Relaxed structures from a DFT study of an N vacancy near the interface of Si3N4 on the polar faces of Al0.25Ga0.75N

They can include metastable forms and reference structures, such as a clean host or a free molecule. Learned potentials proposed many of the starting structures, and made any amorphous part.

A periodic cell (Al20Ga55H21N145Si50, charge -2, net moment 1 μB), relaxed in r2SCAN:
291
Lattice="11.4786 0 0 -0.4415 11.4701 0 -0.3003 -0.2072 23.7841" pbc="T T T"
H 7.234 10.345 0.012
N 10.151 1.208 0.391
N 0.042 6.67 0.523
N 9.164 4.422 0.668
N 6.981 1.989 0.788
N 3.812 2.722 0.848
N 0.732 3.581 0.806
N 6.08 5.03 0.78
N 2.111 8.941 0.843
N 10.558 9.704 0.817
N 4.26 11.104 0.793
N 3.097 5.828 0.918
N 8.299 7.382 0.926
N 5.234 8.058 0.923
N 7.45 10.44 0.993
N 1.534 0.508 1.117
Ga 8.745 2.493 1.289
Ga 10.138 7.886 1.35
Al 9.247 10.992 1.332
Ga 6.52 0.292 1.448
Ga 5.679 3.184 1.43
Ga 10.938 4.906 1.409
Ga 1.792 7.074 1.383
Ga 3.294 0.93 1.525
Al 0.258 1.779 1.461
Ga 2.563 4.123 1.474
Ga 7.836 5.576 1.461
Al 4.753 6.279 1.464
Ga 3.888 9.347 1.519
Al 0.813 10.219 1.477
Ga 6.986 8.651 1.556
N 9.179 10.854 3.221
N 8.832 2.481 3.269
N 10.942 4.928 3.298
N 10.098 7.848 3.301
N 0.885 9.948 3.332
N 6.505 0.2 3.389
N 5.663 3.297 3.38
N 2.614 4.072 3.408
N 7.822 5.535 3.377
N 4.83 6.322 3.382
N 1.762 7.082 3.379
N 3.909 9.311 3.441
N 3.419 0.932 3.452
N 6.941 8.597 3.461
Ga 10.509 1.159 3.803
Ga 0.767 3.387 3.828
Ga 7.049 2 3.937
Ga 9.235 4.253 3.93
Al 3.052 5.81 3.943
Ga 10.551 9.66 3.928
Ga 1.479 0.402 4.008
Ga 3.878 2.732 4.004
Al 6.091 5.038 3.975
Ga -0.025 6.625 3.99
Ga 8.34 7.334 3.97
Al 5.225 8.069 4.021
Al 2.157 8.816 4.013
Ga 7.457 10.434 3.97
Ga 4.313 11.151 4.053
N 10.149 1.234 5.869
N 7.01 1.949 5.918
N 0.8 3.538 5.919
N 9.272 4.299 5.899
N 6.122 5.036 5.868
N 3.02 5.835 5.872
N 8.35 7.353 5.918
N 5.21 8.12 5.908
N 2.191 8.827 5.923
N 10.561 9.64 5.898
N 7.443 10.45 5.934
N 1.756 0.417 6.027
N 3.918 2.74 5.956
N -0.012 6.558 5.954
N 4.399 11.115 6.011
Al 6.574 0.206 6.53
Ga 0.423 1.728 6.541
Ga 8.812 2.479 6.467
Ga 5.691 3.247 6.528
Ga 2.571 4.033 6.507
Al 11.012 4.786 6.497
Ga 7.898 5.544 6.482
Ga 4.792 6.31 6.52
Al 1.738 7.079 6.5
Ga 10.129 7.869 6.525
Ga 6.999 8.642 6.498
Al 3.912 9.357 6.533
Ga 9.249 10.939 6.502
Ga 3.489 0.951 6.59
Ga 0.856 10.119 6.576
N 6.558 0.209 8.446
N 8.779 2.497 8.446
N 11.008 4.788 8.417
N 7.844 5.549 8.433
N 1.743 7.087 8.398
N 3.94 9.322 8.432
N 5.653 3.281 8.502
N 2.634 4 8.496
N 4.846 6.311 8.489
N 10.12 7.904 8.481
N 6.962 8.62 8.454
N 9.235 10.913 8.487
N 3.459 1 8.571
N 0.442 1.697 8.556
N 0.865 10.172 8.566
Ga 9.218 4.302 9.009
Al 6.127 5.028 9.043
Ga -0.027 6.595 9.02
Ga 8.331 7.352 9.005
Al 5.241 8.085 9.028
Ga 10.11 1.234 9.093
Ga 7.007 1.996 9.077
Al 3.921 2.757 9.107
Ga 0.859 3.513 9.117
Ga 3.038 5.804 9.086
Ga 2.171 8.845 9.122
Ga 7.456 10.404 9.067
Ga 4.334 11.129 9.069
Al 1.742 0.45 9.164
Ga 10.571 9.688 9.182
N 9.207 4.311 10.947
N 6.144 5.003 10.945
N 8.356 7.38 10.923
N 5.224 8.085 10.922
N 3.92 2.77 11.018
N 2.978 5.842 11.044
N -0.006 6.643 10.953
N 7.449 10.406 11.042
N 4.28 11.042 11.018
N 1.714 0.457 11.118
N 10.083 1.294 11.055
N 7.054 1.976 11.066
N 0.831 3.499 11.137
N 2.195 8.801 11.097
N 10.571 9.755 11.219
Ga 10.978 4.865 11.516
Ga 6.487 0.161 11.583
Al 0.365 1.711 11.646
Al 8.8 2.576 11.569
Ga 5.692 3.234 11.627
Ga 7.877 5.619 11.571
Ga 4.797 6.271 11.55
Ga 10.109 7.901 11.597
Ga 6.997 8.595 11.557
Al 3.942 9.264 11.609
Ga 3.507 0.972 11.697
Al 1.68 7.067 11.677
Ga 9.145 11.025 11.744
Ga 2.611 4.06 11.778
Ga 0.955 10.117 11.862
H 0.232 1.527 13.228
H 3.853 1.161 13.305
N 6.094 -0.02 13.414
N 8.941 2.948 13.381
N 6.979 8.283 13.45
N 10.793 5.204 13.451
N 8.075 5.774 13.494
N 5.008 6.111 13.455
N 9.991 7.82 13.496
N 1.394 7.152 13.553
N 4.059 8.692 13.562
N 5.574 3.153 13.721
N 2.948 4.28 13.659
N 9.012 0.003 13.808
N 1.579 9.834 13.821
H -0.017 4.537 13.866
Si 9.147 4.567 13.926
H 6.544 3.392 13.957
Si 8.393 7.418 14.002
Si 5.489 7.62 14.041
H 4.266 9.628 13.951
Si -0.217 6.843 14.114
Si 4.553 4.657 14.206
H 0.437 2.654 14.286
Si 2.382 8.346 14.316
Si 5.554 1.326 14.403
H 9.314 10.979 14.353
Si 6.948 11.191 14.487
Si 8.819 1.725 14.558
N 0.545 3.387 15.003
N 7.232 1.391 15.124
Si 2.166 3.902 15.117
Si 0.891 10.604 15.108
N 1.515 0.807 15.371
N 10.664 10.648 15.527
N 9.193 4.322 15.596
N 3.359 2.738 15.704
N 8.456 7.863 15.712
N 4.638 0.455 15.763
N 10.081 1.838 15.761
N 5.682 7.66 15.755
N 6.581 10.184 15.793
N 4.7 4.838 15.941
N -0.393 6.795 15.867
Si 10.606 3.458 16.021
N 2.799 8.048 16.008
Si -0.114 0.81 16.127
Si 3.011 1.178 16.142
H 9.038 5.118 16.201
N 1.94 5.257 16.245
Si 7.027 8.595 16.297
Si 9.796 7.588 16.747
Si 4.363 7.932 16.749
Si 4.527 3.347 16.833
N 1.275 10.027 16.751
Si 5.256 10.87 16.777
H 6.402 2.057 16.914
Si 0.488 5.754 17.004
Si 3.435 5.398 17.051
Si -0.377 10.204 17.15
N 4.234 9.579 17.385
N 11.06 4.213 17.461
Si 2.499 9.168 17.453
N 5.682 2.366 17.574
H 6.8 6.052 17.686
N 2.581 1.357 17.787
N 10.288 8.922 17.787
N -0.16 0.322 17.852
N 9.384 6.439 17.938
N 4.048 6.704 17.949
N 6.832 0.129 18.033
N 3.482 4.007 18.047
N 7.067 8.772 18.01
H 2.028 0.621 18.199
N 0.592 6.754 18.436
H 8.719 2.147 18.488
Si 7.912 6 18.648
Si 7.348 10.367 18.74
Si 2.66 2.738 18.793
Si 10.04 3.893 18.9
Si 5.891 1.288 19.015
N 9.622 2.212 18.951
N 8.334 4.434 19.192
Si 10.554 6.519 19.225
N 2.093 8.856 19.185
Si 10.343 0.695 19.269
N 8.959 10.678 19.344
Si 10.089 9.304 19.492
Si 6.481 8.132 19.579
Si 4.259 6.282 19.678
N 4.956 -0.055 19.81
N 1.285 3.037 19.812
Si 1.589 7.275 19.793
N 10.912 4.982 19.917
N 3.804 2.306 19.972
N 5.403 4.908 20.014
N 2.55 5.867 20.116
N 7.482 6.868 20.098
N 4.872 7.928 20.127
N 6.384 2.488 20.229
N 9.881 7.78 20.163
N 6.612 9.761 20.173
Si 7.093 4.057 20.302
N 2.122 0.329 20.357
N -0.048 9.901 20.439
Si 1.699 10.073 20.432
Si 1.105 4.661 20.463
Si 4.877 3.378 20.623
Si 3.753 0.749 20.658
Si 4.756 9.749 20.668
Si 1.103 1.606 20.904
H -0.408 10.723 20.945
N 10.965 0.947 20.971
Si 8.682 7.383 21.327
N 0.691 7.379 21.397
H 0.151 8.243 21.361
N 3.111 9.89 21.529
Si 7.235 10.112 21.774
N 8.322 0.305 21.953
N 7.329 4.336 22.032
N 0.761 4.843 22.162
N 9.536 6.042 22.204
N 8.186 8.763 22.156
H 7.526 0.843 22.317
N 4.046 0.95 22.332
N 10.088 3.057 22.338
N 4.489 3.648 22.275
N 5.499 10.159 22.262
Si 9.767 1.271 22.365
N 1.646 2.301 22.387
H 5.448 6.135 22.399
Si -0.17 6.258 22.511
Si 8.944 4.413 22.693
Si 5.747 4.75 22.82
Si 4.022 10.842 22.836
Si 3.398 2.415 22.92
Si 0.346 3.365 22.887
H 1.896 8.707 23.608
H 10.235 9.479 23.578
H 7.94 7.321 23.699
H 4.958 7.906 23.686

A periodic cell (Al20Ga55H21N145Si50, charge -1), relaxed in r2SCAN:
291
Lattice="11.4786 0 0 -0.4415 11.4701 0 -0.3003 -0.2072 23.7841" pbc="T T T"
H 7.218 10.315 0
N 10.117 1.152 0.313
N 0.035 6.625 0.553
N 9.166 4.411 0.672
N 6.948 1.981 0.752
N 3.809 2.73 0.834
N 6.079 5.036 0.771
N 10.574 9.685 0.84
N 4.263 11.092 0.778
N 0.708 3.484 0.858
N 3.079 5.816 0.946
N 8.302 7.381 0.925
N 5.223 8.051 0.916
N 2.09 8.943 0.89
N 7.437 10.422 0.98
N 1.562 0.503 1.113
Ga 8.7 2.499 1.222
Al 9.229 10.954 1.295
Ga 6.518 0.284 1.426
Al 0.178 1.65 1.374
Ga 5.672 3.194 1.407
Ga 10.946 4.846 1.439
Ga 1.779 7.069 1.395
Ga 10.146 7.859 1.351
Ga 3.333 0.931 1.481
Ga 2.55 4.101 1.475
Ga 7.834 5.577 1.45
Al 4.746 6.275 1.457
Ga 6.976 8.637 1.549
Ga 3.886 9.345 1.516
Al 0.813 10.241 1.514
N 8.719 2.543 3.226
N 9.191 10.855 3.212
N 11.031 4.751 3.346
N 10.138 7.818 3.305
N 6.544 0.201 3.37
N 3.582 0.973 3.399
N 5.68 3.339 3.358
N 2.633 4.092 3.411
N 7.85 5.556 3.37
N 4.835 6.338 3.376
N 1.744 7.141 3.391
N 3.902 9.326 3.438
N 0.872 10.173 3.404
N 6.946 8.602 3.455
Ga 10.218 1.282 3.587
Ga 6.998 2.013 3.937
Ga 9.231 4.266 3.942
Al 3.054 5.85 3.938
Ga 10.559 9.662 3.94
Ga 1.724 0.668 3.987
Ga 3.94 2.779 3.997
Ga 0.958 3.28 4.032
Al 6.109 5.067 3.972
Ga -0.006 6.552 3.999
Ga 8.352 7.349 3.974
Al 5.223 8.081 4.02
Al 2.132 8.899 4.023
Ga 7.466 10.429 3.971
Ga 4.374 11.142 4.048
N 10.161 1.241 5.757
N 7.009 1.956 5.909
N 3.926 2.759 5.947
N 9.275 4.304 5.898
N 6.128 5.049 5.861
N 3.022 5.852 5.866
N 8.354 7.363 5.915
N 5.211 8.135 5.903
N 2.186 8.852 5.921
N 10.558 9.649 5.892
N 7.442 10.46 5.927
N 1.741 0.454 5.971
N 0.814 3.557 5.987
N -0.011 6.559 5.954
N 4.396 11.129 6.003
Ga 8.82 2.475 6.447
Al 6.573 0.215 6.534
Ga 5.702 3.263 6.536
Ga 2.601 4.059 6.544
Al 11.006 4.801 6.52
Ga 7.9 5.555 6.489
Ga 4.797 6.325 6.521
Al 1.739 7.097 6.499
Ga 10.132 7.877 6.528
Ga 7.002 8.65 6.502
Al 3.913 9.369 6.534
Ga 9.248 10.958 6.479
Ga 3.491 0.972 6.587
Ga 0.401 1.735 6.55
Ga 0.853 10.147 6.556
N 6.557 0.215 8.441
N 8.787 2.494 8.421
N 11.007 4.795 8.426
N 7.846 5.553 8.432
N 1.744 7.096 8.393
N 3.941 9.33 8.426
N 0.435 1.699 8.543
N 5.657 3.287 8.5
N 2.64 4.01 8.508
N 4.848 6.318 8.485
N 10.123 7.912 8.476
N 6.965 8.626 8.452
N 0.865 10.189 8.541
N 9.235 10.926 8.463
N 3.452 1.007 8.553
Ga 9.217 4.302 9.011
Al 6.128 5.035 9.049
Ga -0.025 6.604 9.027
Ga 8.334 7.358 9.01
Al 5.242 8.093 9.031
Ga 10.107 1.236 9.101
Ga 7.012 1.999 9.076
Al 3.925 2.761 9.115
Ga 0.859 3.518 9.123
Ga 3.04 5.819 9.096
Ga 2.169 8.858 9.117
Ga 7.458 10.411 9.065
Ga 4.333 11.135 9.07
Al 1.738 0.456 9.168
Ga 10.572 9.7 9.173
N 9.206 4.308 10.944
N 6.144 5.004 10.945
N 8.357 7.381 10.923
N 5.225 8.087 10.921
N 3.922 2.768 11.017
N 2.979 5.845 11.046
N -0.006 6.644 10.954
N 7.45 10.409 11.037
N 4.279 11.047 11.013
N 1.71 0.458 11.107
N 10.082 1.295 11.053
N 7.057 1.979 11.059
N 0.832 3.497 11.134
N 2.193 8.805 11.088
N 10.57 9.757 11.207
Ga 10.977 4.865 11.518
Ga 6.485 0.164 11.583
Al 0.365 1.71 11.649
Al 8.8 2.576 11.574
Ga 5.692 3.232 11.63
Ga 7.878 5.619 11.574
Ga 4.798 6.272 11.556
Ga 10.111 7.904 11.599
Ga 6.997 8.597 11.559
Al 3.941 9.266 11.608
Ga 3.501 0.971 11.709
Al 1.68 7.071 11.678
Ga 9.144 11.025 11.749
Ga 2.614 4.06 11.781
Ga 0.955 10.118 11.862
H 0.233 1.518 13.228
H 3.799 1.143 13.301
N 6.098 -0.009 13.414
N 8.942 2.943 13.382
N 6.981 8.28 13.449
N 10.794 5.198 13.45
N 8.078 5.769 13.494
N 5.011 6.106 13.456
N 9.995 7.817 13.495
N 1.395 7.148 13.552
N 4.061 8.688 13.559
N 5.578 3.145 13.726
N 2.951 4.275 13.659
N 9.018 -0.004 13.803
N 1.582 9.83 13.815
H -0.015 4.532 13.867
Si 9.149 4.563 13.93
H 6.548 3.39 13.957
Si 8.396 7.413 14.003
Si 5.49 7.615 14.042
H 4.265 9.623 13.952
Si -0.214 6.837 14.115
Si 4.555 4.653 14.211
H 0.439 2.648 14.289
Si 2.384 8.341 14.316
Si 5.579 1.329 14.423
H 9.319 10.972 14.351
Si 6.953 11.182 14.485
Si 8.827 1.719 14.56
N 0.547 3.383 15.004
N 7.245 1.383 15.134
Si 2.168 3.896 15.118
Si 0.895 10.598 15.105
N 1.519 0.801 15.37
N 10.667 10.64 15.52
N 9.197 4.316 15.599
N 3.363 2.734 15.706
N 8.459 7.852 15.712
N 4.646 0.453 15.764
N 10.087 1.831 15.762
N 5.681 7.651 15.755
N 6.582 10.174 15.789
N 4.702 4.833 15.945
N -0.39 6.784 15.868
Si 10.61 3.452 16.025
N 2.8 8.04 16.007
Si -0.109 0.801 16.124
Si 3.014 1.173 16.141
H 9.038 5.109 16.206
N 1.941 5.249 16.246
Si 7.029 8.584 16.294
Si 9.798 7.576 16.748
Si 4.364 7.924 16.75
N 1.277 10.018 16.748
Si 4.529 3.341 16.838
Si 5.257 10.86 16.776
H 6.407 2.055 16.921
Si 0.491 5.745 17.007
Si 3.434 5.391 17.052
Si -0.376 10.192 17.143
N 4.234 9.57 17.387
N 11.063 4.204 17.467
Si 2.498 9.157 17.453
N 5.685 2.361 17.58
H 6.8 6.042 17.692
N -0.158 0.31 17.846
N 2.579 1.353 17.787
N 10.294 8.908 17.785
N 9.387 6.427 17.941
N 6.834 0.118 18.031
N 4.043 6.697 17.953
N 7.067 8.757 18.006
N 3.482 4.002 18.051
H 2.024 0.615 18.195
N 0.594 6.738 18.445
H 8.728 2.14 18.459
Si 7.915 5.99 18.651
Si 7.35 10.352 18.733
Si 2.655 2.733 18.793
N 9.618 2.2 18.947
Si 10.044 3.881 18.905
Si 5.898 1.275 19.013
N 8.338 4.425 19.198
Si 10.555 6.504 19.229
N 2.09 8.842 19.189
Si 10.338 0.68 19.252
N 8.961 10.661 19.334
Si 10.093 9.291 19.487
Si 6.478 8.117 19.572
Si 4.256 6.271 19.68
N 4.955 -0.062 19.809
N 1.281 3.027 19.82
Si 1.589 7.26 19.801
N 10.912 4.97 19.934
N 3.794 2.303 19.979
N 5.407 4.9 20.016
N 2.548 5.853 20.136
N 7.484 6.861 20.102
N 4.87 7.915 20.128
N 6.381 2.477 20.233
N 9.886 7.768 20.166
N 6.606 9.745 20.163
Si 7.092 4.047 20.299
N 2.118 0.318 20.356
N -0.048 9.886 20.445
Si 1.696 10.062 20.43
Si 1.102 4.645 20.486
Si 4.875 3.37 20.617
Si 3.75 0.742 20.651
Si 4.754 9.734 20.658
Si 1.097 1.594 20.899
H -0.411 10.706 20.949
N 10.957 0.936 20.954
Si 8.682 7.382 21.326
N 0.689 7.357 21.418
H 0.142 8.217 21.377
N 3.109 9.879 21.527
Si 7.229 10.105 21.756
N 8.294 0.308 21.883
N 7.329 4.328 22.035
H 7.483 0.866 22.171
N 0.75 4.81 22.2
N 9.533 6.039 22.219
N 8.191 8.766 22.158
N 4.043 0.943 22.328
Si 9.74 1.254 22.304
N 10.077 3.04 22.343
N 4.486 3.648 22.27
N 5.499 10.145 22.256
N 1.635 2.278 22.394
H 5.446 6.138 22.391
Si -0.174 6.234 22.523
Si 8.944 4.409 22.687
Si 5.745 4.752 22.805
Si 4.023 10.831 22.817
Si 3.395 2.413 22.904
Si 0.332 3.323 22.914
H 10.287 9.46 23.6
H 7.952 7.331 23.698
H 4.949 7.908 23.68
H 1.843 8.733 23.651

A periodic cell (Al20Ga55H21N145Si50, charge +2, net moment 1 μB), relaxed in r2SCAN:
291
Lattice="11.4786 0 0 -0.4415 11.4701 0 -0.3003 -0.2072 23.7841" pbc="T T T"
H 7.436 10.268 0
N 10.246 1.171 0.309
N 0.05 6.637 0.535
Al 0.563 1.666 0.658
N 9.178 4.419 0.663
N 7.019 1.987 0.78
N 3.829 2.709 0.85
N 0.724 3.553 0.794
N 6.093 5.031 0.763
N 2.149 8.907 0.844
N 10.615 9.68 0.816
N 4.318 11.081 0.778
N 3.113 5.804 0.949
N 8.322 7.374 0.909
N 5.269 8.046 0.905
N 7.533 10.428 0.993
Ga 8.776 2.517 1.188
N 1.655 0.432 1.252
Ga 10.153 7.856 1.322
Al 9.317 10.984 1.272
Ga 6.584 0.265 1.377
Ga 5.717 3.2 1.389
Ga 2.57 4.102 1.434
Ga 10.942 4.888 1.387
Ga 7.838 5.579 1.436
Al 4.779 6.273 1.446
Ga 1.801 7.048 1.362
Ga 3.451 0.901 1.494
Ga 7.015 8.64 1.53
Ga 3.933 9.325 1.497
Al 0.861 10.142 1.478
N 8.863 2.511 3.21
N 9.312 10.964 3.203
N 6.58 0.197 3.337
N 5.691 3.313 3.347
N 10.983 4.843 3.303
N 10.124 7.841 3.283
N 3.565 0.943 3.418
N 2.585 4.023 3.385
N 7.849 5.54 3.358
N 4.849 6.32 3.366
N 1.76 7.089 3.364
N 6.985 8.615 3.438
N 3.932 9.309 3.421
N 0.901 10.013 3.364
Ga 7.022 2.001 3.919
Al 3.075 5.823 3.923
Ga 1.846 0.302 3.959
Ga 10.058 1.224 3.986
Ga 3.943 2.753 4.011
Ga 0.843 3.648 4.039
Ga 9.219 4.289 3.956
Al 6.114 5.052 3.976
Ga -0.011 6.627 4.001
Ga 8.355 7.335 3.979
Al 5.254 8.067 4.016
Al 2.193 8.803 4.023
Ga 10.571 9.63 3.955
Ga 7.491 10.426 3.964
Ga 4.426 11.111 4.053
N 3.02 5.829 5.841
N 1.72 0.45 5.882
N 10.128 1.224 5.896
N 7.019 1.95 5.883
N 3.922 2.747 5.935
N 0.796 3.541 5.939
N 9.273 4.294 5.893
N 6.129 5.034 5.853
N -0.009 6.55 5.94
N 8.359 7.353 5.907
N 5.22 8.121 5.888
N 2.196 8.836 5.909
N 10.559 9.642 5.887
N 7.457 10.452 5.906
N 4.405 11.118 5.988
Al 6.583 0.207 6.544
Ga 8.777 2.506 6.53
Ga 5.702 3.255 6.545
Al 10.988 4.807 6.547
Ga 7.89 5.555 6.507
Ga 4.8 6.312 6.527
Al 1.746 7.079 6.511
Ga 10.13 7.862 6.55
Ga 7.002 8.636 6.513
Al 3.926 9.352 6.542
Ga 3.498 0.96 6.581
Ga 0.414 1.727 6.577
Ga 2.613 4.049 6.557
Ga 0.854 10.117 6.573
Ga 9.235 10.896 6.565
N 6.558 0.21 8.435
N 11.007 4.783 8.424
N 7.843 5.547 8.432
N 1.742 7.085 8.387
N 6.963 8.622 8.447
N 3.941 9.321 8.418
N 3.44 0.993 8.524
N 0.437 1.692 8.524
N 8.776 2.495 8.455
N 5.65 3.275 8.49
N 2.628 3.998 8.494
N 4.843 6.307 8.475
N 10.123 7.905 8.478
N 0.865 10.185 8.524
N 9.231 10.91 8.498
Ga 9.213 4.307 9.045
Ga -0.023 6.597 9.046
Ga 8.33 7.354 9.028
Al 5.24 8.082 9.041
Ga 10.104 1.229 9.127
Ga 6.997 1.99 9.109
Al 3.918 2.749 9.12
Al 6.123 5.025 9.062
Ga 3.039 5.81 9.11
Ga 2.174 8.847 9.128
Ga 7.443 10.402 9.101
Ga 4.33 11.124 9.08
Al 1.737 0.445 9.184
Ga 0.856 3.511 9.153
Ga 10.575 9.686 9.21
N 6.136 4.993 10.948
N 8.35 7.377 10.928
N 5.218 8.08 10.92
N 3.913 2.758 11.01
N 9.202 4.307 10.957
N 2.973 5.834 11.045
N -0.011 6.635 10.958
N 4.271 11.044 11.01
N 1.696 0.449 11.097
N 10.078 1.291 11.06
N 7.048 1.975 11.069
N 0.825 3.487 11.138
N 2.187 8.798 11.083
N 7.438 10.407 11.052
N 10.566 9.751 11.213
Ga 10.973 4.86 11.542
Ga 6.471 0.162 11.602
Al 8.793 2.574 11.589
Ga 5.679 3.225 11.648
Ga 7.866 5.616 11.591
Ga 4.792 6.265 11.567
Ga 10.103 7.896 11.612
Ga 6.988 8.591 11.572
Al 3.936 9.261 11.617
Ga 3.483 0.962 11.725
Al 0.361 1.699 11.668
Al 1.676 7.063 11.687
Ga 2.612 4.05 11.795
Ga 9.135 11.021 11.775
Ga 0.952 10.111 11.877
H 0.231 1.496 13.242
H 3.71 1.121 13.299
N 6.084 0.007 13.428
N 8.935 2.945 13.39
N 10.788 5.198 13.46
N 8.069 5.769 13.501
N 5.006 6.103 13.46
N 9.987 7.818 13.5
N 6.972 8.281 13.454
N 1.389 7.149 13.553
N 4.054 8.689 13.558
N 5.571 3.141 13.736
N 2.946 4.274 13.666
N 9.013 -0.005 13.803
N 1.576 9.832 13.809
H -0.022 4.534 13.884
Si 9.14 4.564 13.941
H 6.542 3.393 13.959
Si 8.388 7.414 14.007
Si 5.481 7.614 14.046
H 4.258 9.623 13.953
Si -0.22 6.84 14.119
Si 4.549 4.654 14.222
H 0.434 2.651 14.298
Si 2.378 8.342 14.316
H 9.314 10.972 14.358
Si 5.599 1.343 14.455
Si 6.949 11.18 14.489
Si 8.826 1.721 14.568
N 0.541 3.387 15.01
Si 2.161 3.898 15.125
Si 0.891 10.608 15.096
N 7.251 1.382 15.154
N 1.519 0.809 15.372
N 10.662 10.649 15.508
N 9.189 4.318 15.61
N 3.357 2.743 15.721
N 8.448 7.856 15.712
N 4.644 0.469 15.775
N 10.082 1.836 15.767
N 5.672 7.651 15.757
N 6.574 10.176 15.794
N -0.398 6.789 15.87
Si 10.604 3.456 16.03
N 4.697 4.838 15.957
N 2.793 8.048 16.008
Si -0.11 0.809 16.113
Si 3.01 1.181 16.149
H 9.026 5.114 16.212
N 1.935 5.254 16.252
Si 7.018 8.584 16.291
Si 9.788 7.582 16.741
Si 4.356 7.93 16.749
N 1.268 10.027 16.741
Si 4.523 3.349 16.85
Si 5.247 10.864 16.773
H 6.402 2.067 16.936
Si 0.484 5.753 17.003
Si 3.427 5.396 17.057
Si -0.385 10.196 17.128
Si 2.493 9.172 17.44
N 4.228 9.577 17.392
N 11.059 4.21 17.474
N 5.681 2.373 17.597
H 6.773 6.055 17.705
N -0.165 0.314 17.839
N 2.571 1.353 17.802
N 10.283 8.916 17.778
N 9.371 6.436 17.939
N 6.824 0.122 18.032
N 4.035 6.705 17.956
N 7.056 8.758 18.006
N 3.474 4.008 18.071
H 1.991 0.623 18.186
H 8.729 2.155 18.402
N 0.58 6.75 18.445
Si 7.9 6.007 18.65
Si 7.338 10.354 18.719
Si 2.646 2.735 18.8
N 9.592 2.211 18.941
Si 10.024 3.895 18.895
Si 5.901 1.276 19.011
Si 10.309 0.684 19.212
N 8.321 4.441 19.202
Si 10.537 6.518 19.218
N 2.083 8.863 19.184
N 8.942 10.668 19.331
Si 10.081 9.301 19.471
Si 6.464 8.127 19.565
Si 4.242 6.287 19.672
N 4.944 -0.049 19.821
Si 1.58 7.286 19.781
N 1.281 3.034 19.868
N 10.896 4.982 19.931
N 3.754 2.316 20.022
N 5.389 4.912 20.042
N 2.532 5.872 20.124
N 7.469 6.876 20.111
N 4.858 7.928 20.132
N 6.362 2.485 20.247
N 9.876 7.782 20.163
N 6.594 9.758 20.159
Si 7.07 4.06 20.286
N 2.093 0.325 20.379
Si 1.103 4.684 20.433
N -0.066 9.896 20.44
Si 1.677 10.067 20.424
Si 4.859 3.375 20.616
Si 4.744 9.737 20.644
Si 3.728 0.745 20.652
N 10.916 0.946 20.936
Si 1.054 1.588 20.891
H -0.435 10.709 20.943
Si 8.667 7.411 21.313
N 0.684 7.402 21.414
H 0.135 8.262 21.36
N 3.098 9.883 21.531
Si 7.213 10.117 21.743
N 8.28 0.33 21.925
N 7.309 4.349 22.033
H 7.457 0.901 22.142
Si 9.722 1.285 22.241
N 0.778 4.871 22.157
N 9.527 6.067 22.222
N 8.188 8.793 22.172
N 4.005 0.931 22.348
N 10.048 3.078 22.319
N 4.471 3.648 22.284
N 5.496 10.149 22.256
H 5.403 6.16 22.407
N 1.483 2.187 22.497
Si -0.177 6.279 22.482
Si 8.919 4.449 22.662
Si 0.283 3.431 22.829
Si 5.732 4.774 22.788
Si 4.021 10.815 22.801
Si 3.425 2.408 22.918
H 1.912 8.683 23.605
H 10.289 9.441 23.575
H 7.964 7.318 23.681
H 4.997 7.9 23.667
